Relaxed crystal structures

ZrTaN3 (Pnma), relaxed in HSE06:
{"group": "Pnma", "cell": {"a": 5.712, "b": 3.086, "c": 12.032}, "sites": [["Zr", "4c", 0.1571, 0.25, 0.2028], ["Ta", "4c", 0.2558, 0.25, 0.9502], ["N", "4c", 0.0315, 0.25, 0.3994], ["N", "4c", 0.1439, 0.25, 0.7849], ["N", "4c", 0.3723, 0.25, 0.5622]]}

TaBr3Cl (C2/m), relaxed in HSE06:
{"group": "C2/m", "cell": {"a": 14.41, "b": 7.038, "c": 9.203, "beta": 132.19}, "sites": [["Ta", "4g", 0, 0.2121, 0], ["Cl", "4i", 0.178, 0, 0.203], ["Br", "4i", 0.1656, 0.5, 0.1888], ["Br", "8j", 0.9825, 0.2449, 0.246]]}

TaI3Br (C2/m), relaxed in HSE06:
{"group": "C2/m", "cell": {"a": 15.298, "b": 7.538, "c": 9.843, "beta": 133.95}, "sites": [["Ta", "4g", 0, 0.2068, 0], ["Br", "4i", 0.1835, 0, 0.2212], ["I", "4i", 0.1715, 0.5, 0.2068], ["I", "8j", 0.9723, 0.2453, 0.2394]]}

TaTeI3 (C2/c), relaxed in HSE06:
{"group": "C2/c", "cell": {"a": 7.458, "b": 16.51, "c": 13.694, "beta": 97.59}, "sites": [["Ta", "8f", 0.9362, 0.0597, 0.3457], ["Te", "8f", 0.1685, 0.1811, 0.299], ["I", "8f", 0.2414, 0.9637, 0.3038], ["I", "8f", 0.14, 0.0849, 0.5375], ["I", "8f", 0.6406, 0.1236, 0.4223]]}
